Relaxed structures: KAg2PO4

In KAg2PO4, every Ag atom was replaced by Na, Cu or Au. Each began in the structure of KAg2PO4, and the atoms and the lattice relaxed within its symmetry.

KAg2PO4 (I-42m), unstable to distortion according to a learned potential, relaxed in PBEsol (VASP):
{"group": "I-42m", "cell": {"a": 5.751, "c": 6.824}, "sites": [["Ag", "4d", 0, 0.5, 0.25], ["K", "2a", 0, 0, 0], ["O", "8i", 0.1581, 0.1581, 0.3702], ["P", "2b", 0, 0, 0.5]]}

KNa2PO4 (I-42m), relaxed in PBEsol (VASP):
{"group": "I-42m", "cell": {"a": 5.588, "c": 7.147}, "sites": [["K", "2a", 0, 0, 0], ["Na", "4d", 0, 0.5, 0.25], ["O", "8i", 0.1625, 0.1625, 0.3761], ["P", "2b", 0, 0, 0.5]]}

KCu2PO4 (I-42m), unstable to distortion according to a learned potential, relaxed in PBEsol (VASP):
{"group": "I-42m", "cell": {"a": 5.273, "c": 6.867}, "sites": [["Cu", "4d", 0, 0.5, 0.25], ["K", "2a", 0, 0, 0], ["O", "8i", 0.1702, 0.1702, 0.367], ["P", "2b", 0, 0, 0.5]]}

KAu2PO4 (I-42m), unstable to distortion according to a learned potential, relaxed in PBEsol (VASP):
{"group": "I-42m", "cell": {"a": 5.9, "c": 6.524}, "sites": [["Au", "4d", 0, 0.5, 0.25], ["K", "2a", 0, 0, 0], ["O", "8i", 0.1545, 0.1545, 0.3636], ["P", "2b", 0, 0, 0.5]]}

KAu2PO4 (I-42m), held on the lattice of KAg2PO4, relaxed in r2SCAN (VASP):
{"group": "I-42m", "cell": {"a": 5.798, "c": 6.827}, "sites": [["Au", "4d", 0, 0.5, 0.25], ["K", "2a", 0, 0, 0], ["O", "8i", 0.155, 0.155, 0.3703], ["P", "2b", 0, 0, 0.5]]}

KAu2PO4 (I-42m), held on the lattice of KAg2PO4, relaxed in PBEsol (VASP):
{"group": "I-42m", "cell": {"a": 5.751, "c": 6.824}, "sites": [["Au", "4d", 0, 0.5, 0.25], ["K", "2a", 0, 0, 0], ["O", "8i", 0.1576, 0.1576, 0.3689], ["P", "2b", 0, 0, 0.5]]}
